Relaxed surfaces of La4Ti5Si4O22 (C2/m)

Miller indices refer to the conventional cell with roughly a = 13.8 Å, b = 5.7 Å, c = 11.2 Å, beta = 100.6°. A slab's termination, or an adsorbate's site, needn't be the most stable one. Unless it was free, the lattice is the bulk crystal's, which may come from another functional.

A (201) slab with H added as an adsorbate (1 H, 16 La, 88 O, 16 Si and 20 Ti atoms, net moment 5 μB), relaxed in r2SCAN+U with the first 39 atoms held:
141
Lattice="5.7268 0 0 0.0174 28.2308 0 0 0 26.2221" pbc="T T F"
Ti 0.381 14.708 6.411
O 4.371 16.038 6.377
O 1.603 16.425 6.353
O 1.35 1.931 6.528
O 4.433 2.308 6.606
Ti 1.333 7.796 6.773
Ti 4.222 21.971 6.79
La 2.752 3.64 6.871
La 5.663 18.045 6.853
Si 2.987 16.249 7.22
O 5.68 8.78 7.274
O 1.505 19.772 7.31
O 2.82 22.858 7.332
Si 0.059 2.169 7.445
O 4.358 5.648 7.413
O 1.307 5.983 7.445
O 4.184 20.11 7.363
O 2.799 8.393 7.596
O 5.706 22.518 7.618
O 3.269 17.804 7.776
O 5.522 13.751 8.048
Si 2.87 19.364 8.049
O 0.392 3.685 8.084
Si 5.721 5.246 8.146
O 4.345 24.964 8.123
O 1.343 25.068 8.143
O 3.226 27.829 8.104
O 1.461 10.904 8.186
O 4.199 10.905 8.158
La 2.872 12.9 8.329
La 5.503 27.073 8.314
O 2.802 15.29 8.487
O 5.685 1.199 8.733
Ti 5.667 9.996 8.707
Ti 2.761 24.166 8.746
Ti 2.81 9.818 9.082
O 0.037 18.339 9.128
Ti 5.672 23.96 9.08
O 2.93 4.231 9.224
La 3.139 6.64 9.329
La 0.319 20.86 9.418
Si 2.897 0.06 9.579
Si 5.667 14.167 9.598
O 2.753 19.68 9.623
O 5.615 5.665 9.721
O 1.429 8.73 9.817
O 4.314 8.761 9.785
O 5.668 15.78 9.835
O 1.509 22.938 9.786
O 2.728 1.674 9.927
O 4.438 22.828 9.9
O 1.316 13.573 10.238
O 1.537 27.66 10.214
O 4.343 13.57 10.334
O 5.686 25.448 10.314
Si 2.878 3.214 10.447
O 2.838 11.209 10.392
Si 5.712 17.328 10.374
O 4.211 27.788 10.465
O 2.927 25.04 10.583
O 5.692 10.873 10.652
La 0.125 1.213 11.288
O 1.323 17.491 11.289
O 4.372 17.523 11.273
O 4.246 3.338 11.363
O 1.588 3.48 11.427
La 2.893 15.386 11.404
Ti 2.904 19.026 11.527
Ti 1.446 26.063 11.506
Ti 0.039 4.929 11.555
La 0.039 8.577 11.64
Ti 4.265 11.941 11.624
Ti 1.396 11.976 11.57
Ti 4.308 26.103 11.611
O 4.466 20.473 11.67
O 1.527 6.402 11.753
O 4.191 6.473 11.821
O 1.389 20.634 11.751
La 3.001 22.706 11.817
O 2.828 12.992 12.516
O 0.064 27.147 12.538
Si 2.828 6.573 12.714
Si 0.019 20.731 12.665
O 1.342 24.389 12.652
O 5.707 12.634 12.797
O 2.82 26.743 12.805
O 1.452 10.307 12.899
O 4.391 24.526 12.907
O 4.189 10.255 12.998
O 1.569 1.144 13.203
O 5.585 22.277 13.184
O 4.354 1.023 13.321
O 2.716 8.099 13.284
O 1.491 15.223 13.308
O 4.269 15.206 13.268
O 2.768 18.295 13.339
O 5.642 4.448 13.496
Si 0.041 23.881 13.535
Si 2.789 9.696 13.593
La 3.162 3.055 13.673
La 0.256 17.263 13.734
O 0.066 19.708 13.877
O 2.833 5.571 13.971
Ti 2.797 28.203 14.034
Ti 5.719 14.186 14.144
Ti 2.867 14.025 14.371
O 2.833 22.745 14.378
Ti 5.614 28.013 14.358
La 0.045 11.249 14.828
La 2.625 25.071 14.805
Si 2.849 18.687 14.918
O 4.292 13.011 15.022
O 1.431 13.053 15.033
O 3.265 20.243 15.003
O 0.358 24.361 15.006
O 4.194 27.132 14.979
O 1.472 27.236 14.996
Si 5.719 4.707 15.074
O 2.612 9.951 15.189
O 2.795 1.486 15.495
O 0.283 6.309 15.459
O 5.644 15.591 15.589
O 4.163 17.933 15.599
O 1.488 18.286 15.647
Si 2.927 21.748 15.655
O 5.647 1.124 15.759
O 1.278 3.935 15.774
O 4.377 4.191 15.788
O 5.224 8.975 15.754
O 2.873 15.266 15.83
La 5.613 20.245 16.249
Ti 1.3 2.03 16.302
La 2.816 5.787 16.295
Ti 4.212 16.208 16.42
Si 0.065 7.636 16.468
O 1.558 21.607 16.466
Ti 3.302 8.802 16.58
O 4.215 21.981 16.576
O 1.544 7.824 17.107
O 4.472 7.277 17.373
H 4.379 16.32 18.155

A (201) slab with H added as an adsorbate (1 H, 16 La, 88 O, 16 Si and 20 Ti atoms, net moment 7 μB), relaxed in r2SCAN+U with the first 39 atoms held:
141
Lattice="5.7268 0 0 0.0174 28.2308 0 0 0 26.2221" pbc="T T F"
Ti 0.381 14.708 6.411
O 4.371 16.038 6.377
O 1.603 16.425 6.353
O 1.35 1.931 6.528
O 4.433 2.308 6.606
Ti 1.333 7.796 6.773
Ti 4.222 21.971 6.79
La 2.752 3.64 6.871
La 5.663 18.045 6.853
Si 2.987 16.249 7.22
O 5.68 8.78 7.274
O 1.505 19.772 7.31
O 2.82 22.858 7.332
Si 0.059 2.169 7.445
O 4.358 5.648 7.413
O 1.307 5.983 7.445
O 4.184 20.11 7.363
O 2.799 8.393 7.596
O 5.706 22.518 7.618
O 3.269 17.804 7.776
O 5.522 13.751 8.048
Si 2.87 19.364 8.049
O 0.392 3.685 8.084
Si 5.721 5.246 8.146
O 4.345 24.964 8.123
O 1.343 25.068 8.143
O 3.226 27.829 8.104
O 1.461 10.904 8.186
O 4.199 10.905 8.158
La 2.872 12.9 8.329
La 5.503 27.073 8.314
O 2.802 15.29 8.487
O 5.685 1.199 8.733
Ti 5.667 9.996 8.707
Ti 2.761 24.166 8.746
Ti 2.81 9.818 9.082
O 0.037 18.339 9.128
Ti 5.672 23.96 9.08
O 2.93 4.231 9.224
La 3.141 6.629 9.33
La 0.311 20.859 9.395
Si 2.903 0.066 9.577
Si 5.661 14.162 9.599
O 2.749 19.669 9.623
O 5.612 5.671 9.718
O 1.425 8.74 9.816
O 4.311 8.766 9.783
O 5.685 15.778 9.822
O 1.507 22.916 9.798
O 2.745 1.674 9.931
O 4.43 22.818 9.9
O 1.307 13.568 10.241
O 1.548 27.659 10.213
O 4.334 13.578 10.338
O 5.72 25.413 10.331
Si 2.882 3.215 10.447
O 2.831 11.214 10.393
Si 5.709 17.32 10.365
O 4.226 27.779 10.447
O 2.93 25.005 10.606
O 5.682 10.876 10.654
La 0.134 1.222 11.346
O 1.309 17.485 11.3
O 4.369 17.502 11.268
O 4.243 3.351 11.364
O 1.584 3.469 11.42
La 2.848 15.353 11.408
Ti 2.888 18.999 11.52
Ti 1.483 26.1 11.524
Ti 0.03 4.919 11.561
La 0.032 8.556 11.636
Ti 4.249 11.936 11.628
Ti 1.379 11.966 11.581
O 4.439 20.486 11.639
Ti 4.329 26.132 11.589
O 1.522 6.406 11.75
O 4.184 6.481 11.815
O 1.375 20.541 11.755
La 2.981 22.724 11.784
O 2.803 12.996 12.52
O 0.085 27.154 12.522
Si 5.722 20.676 12.626
Si 2.823 6.565 12.714
O 5.678 12.633 12.809
O 1.388 24.435 12.795
O 2.869 26.733 12.805
O 1.432 10.299 12.907
O 4.467 24.524 12.905
O 4.168 10.254 12.995
O 5.698 22.232 13.143
O 1.497 1.126 13.292
O 4.406 1.084 13.342
O 2.706 8.093 13.289
O 1.429 15.21 13.304
O 4.223 15.213 13.28
O 2.825 18.288 13.355
O 5.658 4.461 13.484
Si 0.067 23.816 13.493
Si 2.772 9.687 13.598
La 3.092 2.98 13.665
La 0.11 17.187 13.676
O 5.622 19.689 13.871
O 2.835 5.561 13.965
Ti 2.9 0.018 14.188
Ti 5.673 14.173 14.176
Ti 0.025 28.045 14.343
Ti 2.814 14.011 14.393
O 3.006 22.805 14.376
La 5.73 11.221 14.824
La 2.86 25.247 14.757
Si 2.73 18.673 14.926
O 1.384 13.032 15.048
O 4.245 13.001 15.034
O 2.604 20.285 15.018
O 4.346 27.048 14.992
O 1.484 27.118 15.046
Si 5.705 4.689 15.064
O 0.199 24.075 15.105
O 2.608 9.95 15.193
O 0.269 6.292 15.461
O 2.813 1.46 15.624
O 5.568 15.605 15.588
O 1.38 18.112 15.598
Si 2.868 21.809 15.631
O 5.213 8.957 15.745
O 4.063 18.134 15.738
H 0.519 23.315 15.669
O 5.686 1.067 15.837
O 1.263 3.919 15.768
O 4.366 4.17 15.777
O 2.776 15.24 15.84
La 0.136 20.229 16.152
La 2.808 5.755 16.277
Ti 1.295 2.033 16.365
Ti 4.1 16.27 16.355
O 1.471 22.089 16.415
Si 0.055 7.618 16.465
O 4.182 21.66 16.538
Ti 3.288 8.783 16.58
O 1.533 7.811 17.102
O 4.458 7.266 17.369

A (201) slab with H added as an adsorbate (1 H, 16 La, 88 O, 16 Si and 20 Ti atoms, net moment 7 μB), relaxed in r2SCAN+U with the first 39 atoms held:
141
Lattice="5.7268 0 0 0.0174 28.2308 0 0 0 26.2221" pbc="T T F"
Ti 0.381 14.708 6.411
O 4.371 16.038 6.377
O 1.603 16.425 6.353
O 1.35 1.931 6.528
O 4.433 2.308 6.606
Ti 1.333 7.796 6.773
Ti 4.222 21.971 6.79
La 2.752 3.64 6.871
La 5.663 18.045 6.853
Si 2.987 16.249 7.22
O 5.68 8.78 7.274
O 1.505 19.772 7.31
O 2.82 22.858 7.332
Si 0.059 2.169 7.445
O 4.358 5.648 7.413
O 1.307 5.983 7.445
O 4.184 20.11 7.363
O 2.799 8.393 7.596
O 5.706 22.518 7.618
O 3.269 17.804 7.776
O 5.522 13.751 8.048
Si 2.87 19.364 8.049
O 0.392 3.685 8.084
Si 5.721 5.246 8.146
O 4.345 24.964 8.123
O 1.343 25.068 8.143
O 3.226 27.829 8.104
O 1.461 10.904 8.186
O 4.199 10.905 8.158
La 2.872 12.9 8.329
La 5.503 27.073 8.314
O 2.802 15.29 8.487
O 5.685 1.199 8.733
Ti 5.667 9.996 8.707
Ti 2.761 24.166 8.746
Ti 2.81 9.818 9.082
O 0.037 18.339 9.128
Ti 5.672 23.96 9.08
O 2.93 4.231 9.224
La 3.142 6.628 9.329
La 0.307 20.86 9.391
Si 2.891 0.066 9.575
Si 5.674 14.165 9.598
O 2.758 19.67 9.623
O 5.613 5.672 9.718
O 1.428 8.737 9.816
O 4.313 8.767 9.785
O 5.673 15.78 9.839
O 1.499 22.919 9.791
O 2.741 1.675 9.928
O 4.424 22.818 9.9
O 1.323 13.574 10.239
O 1.535 27.662 10.212
O 4.351 13.57 10.336
O 5.701 25.414 10.331
Si 2.877 3.214 10.447
O 2.842 11.214 10.39
Si 5.721 17.328 10.377
O 4.212 27.78 10.447
O 2.892 25.008 10.604
O 5.694 10.875 10.652
La 0.116 1.222 11.347
O 1.332 17.49 11.299
O 4.386 17.52 11.286
O 4.236 3.351 11.367
O 1.578 3.468 11.418
La 2.917 15.36 11.404
Ti 2.909 19.01 11.517
Ti 1.449 26.102 11.53
Ti 0.027 4.918 11.561
La 0.037 8.553 11.634
Ti 4.272 11.932 11.625
Ti 1.4 11.967 11.572
Ti 4.294 26.134 11.583
O 4.458 20.446 11.658
O 1.391 20.603 11.725
O 1.522 6.408 11.754
O 4.185 6.475 11.812
La 2.955 22.727 11.78
O 2.842 12.994 12.518
O 0.052 27.157 12.524
Si 0.022 20.688 12.622
Si 2.826 6.562 12.714
O 5.716 12.632 12.801
O 1.314 24.462 12.84
O 2.835 26.74 12.803
O 1.457 10.299 12.893
O 4.388 24.511 12.862
O 4.191 10.253 13
O 5.598 22.24 13.13
O 1.468 1.128 13.296
O 4.377 1.083 13.344
O 2.726 8.092 13.288
O 1.51 15.22 13.302
O 4.295 15.211 13.278
O 2.804 18.335 13.377
O 5.659 4.461 13.484
Si 5.712 23.822 13.492
Si 2.792 9.686 13.593
La 3.072 2.978 13.667
La 0.291 17.217 13.734
O 0.096 19.698 13.863
O 2.835 5.56 13.966
Ti 2.868 0.014 14.187
Ti 0.012 14.171 14.152
O 2.781 22.787 14.345
Ti 5.719 28.04 14.345
Ti 2.88 14 14.378
La 0.051 11.218 14.82
La 2.822 25.242 14.757
Si 2.909 18.738 14.946
O 1.448 13.023 15.028
O 4.314 13.007 15.038
O 3.346 20.298 15.049
O 4.311 27.047 14.991
O 1.452 27.107 15.045
Si 5.7 4.69 15.064
O 5.715 24.074 15.106
O 2.605 9.949 15.187
O 0.266 6.294 15.459
O 2.789 1.455 15.625
O 5.703 15.588 15.588
Si 2.991 21.83 15.619
O 5.214 8.962 15.743
O 4.213 18.008 15.668
O 1.544 18.371 15.698
H 5.328 23.349 15.683
O 5.662 1.063 15.838
O 1.257 3.92 15.771
O 4.362 4.17 15.777
O 2.847 15.234 15.831
La 5.715 20.249 16.171
La 2.804 5.755 16.278
Ti 1.271 2.032 16.365
Ti 4.212 16.2 16.358
O 4.369 22.176 16.399
Si 0.053 7.621 16.462
O 1.673 21.645 16.518
Ti 3.288 8.786 16.577
O 1.532 7.814 17.099
O 4.457 7.27 17.366

A (201) slab (16 La, 88 O, 16 Si and 20 Ti atoms, net moment 6 μB), relaxed in r2SCAN+U with the first 39 atoms held:
140
Lattice="5.7268 0 0 0.0174 28.2308 0 0 0 26.2221" pbc="T T F"
Ti 0.381 14.708 6.411
O 4.371 16.038 6.377
O 1.603 16.425 6.353
O 1.35 1.931 6.528
O 4.433 2.308 6.606
Ti 1.333 7.796 6.773
Ti 4.222 21.971 6.79
La 2.752 3.64 6.871
La 5.663 18.045 6.853
Si 2.987 16.249 7.22
O 5.68 8.78 7.274
O 1.505 19.772 7.31
O 2.82 22.858 7.332
Si 0.059 2.169 7.445
O 4.358 5.648 7.413
O 1.307 5.983 7.445
O 4.184 20.11 7.363
O 2.799 8.393 7.596
O 5.706 22.518 7.618
O 3.269 17.804 7.776
O 5.522 13.751 8.048
Si 2.87 19.364 8.049
O 0.392 3.685 8.084
Si 5.721 5.246 8.146
O 4.345 24.964 8.123
O 1.343 25.068 8.143
O 3.226 27.829 8.104
O 1.461 10.904 8.186
O 4.199 10.905 8.158
La 2.872 12.9 8.329
La 5.503 27.073 8.314
O 2.802 15.29 8.487
O 5.685 1.199 8.733
Ti 5.667 9.996 8.707
Ti 2.761 24.166 8.746
Ti 2.81 9.818 9.082
O 0.037 18.339 9.128
Ti 5.672 23.96 9.08
O 2.93 4.231 9.224
La 3.137 6.641 9.326
La 0.322 20.858 9.413
Si 2.896 0.061 9.579
Si 5.669 14.167 9.599
O 2.752 19.677 9.624
O 5.619 5.664 9.722
O 1.429 8.727 9.818
O 4.314 8.757 9.783
O 5.675 15.781 9.839
O 1.509 22.938 9.786
O 2.725 1.675 9.927
O 4.436 22.831 9.899
O 1.318 13.571 10.236
O 1.536 27.66 10.215
O 4.344 13.572 10.334
O 5.685 25.449 10.312
Si 2.877 3.215 10.447
O 2.839 11.204 10.392
Si 5.715 17.33 10.377
O 4.21 27.788 10.466
O 2.925 25.04 10.582
O 5.692 10.873 10.651
La 0.123 1.216 11.285
O 1.324 17.498 11.297
O 4.373 17.523 11.274
O 4.247 3.334 11.362
O 1.59 3.486 11.429
La 2.896 15.378 11.411
Ti 2.908 19.023 11.532
Ti 1.444 26.063 11.506
Ti 0.035 4.931 11.557
La 0.028 8.575 11.637
Ti 4.265 11.942 11.622
Ti 1.398 11.972 11.572
Ti 4.306 26.104 11.609
O 4.469 20.48 11.66
O 1.393 20.64 11.746
O 1.508 6.413 11.778
O 4.176 6.457 11.812
La 2.998 22.709 11.814
O 2.828 12.986 12.508
O 0.061 27.146 12.539
O 1.339 24.386 12.648
Si 2.824 6.569 12.719
Si 0.022 20.732 12.654
O 5.705 12.632 12.796
O 2.816 26.742 12.806
O 1.453 10.292 12.896
O 4.393 24.524 12.9
O 4.188 10.257 12.995
O 1.563 1.146 13.2
O 5.587 22.27 13.202
O 4.35 1.022 13.317
O 2.746 8.093 13.296
O 1.488 15.215 13.303
O 4.266 15.204 13.281
O 2.786 18.3 13.356
O 5.635 4.443 13.498
Si 0.04 23.882 13.535
Si 2.792 9.692 13.593
La 3.164 3.058 13.671
La 0.267 17.248 13.747
O 0.068 19.697 13.856
O 2.833 5.566 13.975
Ti 2.793 28.21 14.031
Ti 5.719 14.18 14.156
Ti 2.862 14.018 14.387
O 2.83 22.771 14.384
Ti 5.609 28.014 14.355
La 0.037 11.238 14.821
La 2.625 25.086 14.801
Si 2.858 18.715 14.931
O 1.43 13.021 15.024
O 4.293 13 15.03
O 3.245 20.282 14.987
O 0.354 24.369 15.004
O 4.189 27.136 14.982
O 1.467 27.244 14.997
Si 5.715 4.702 15.076
O 2.615 9.947 15.189
O 2.794 1.486 15.491
O 0.281 6.304 15.463
O 5.671 15.577 15.592
O 4.171 17.999 15.653
O 1.498 18.305 15.664
Si 2.926 21.779 15.663
O 5.643 1.134 15.751
O 1.274 3.932 15.777
O 4.374 4.187 15.792
O 5.22 8.967 15.758
O 2.825 15.214 15.851
La 5.623 20.291 16.192
Ti 1.299 2.028 16.3
La 2.813 5.781 16.297
Ti 4.186 16.206 16.361
Si 0.062 7.63 16.474
O 1.567 21.647 16.49
Ti 3.299 8.798 16.58
O 4.22 22.007 16.576
O 1.541 7.819 17.113
O 4.468 7.269 17.378
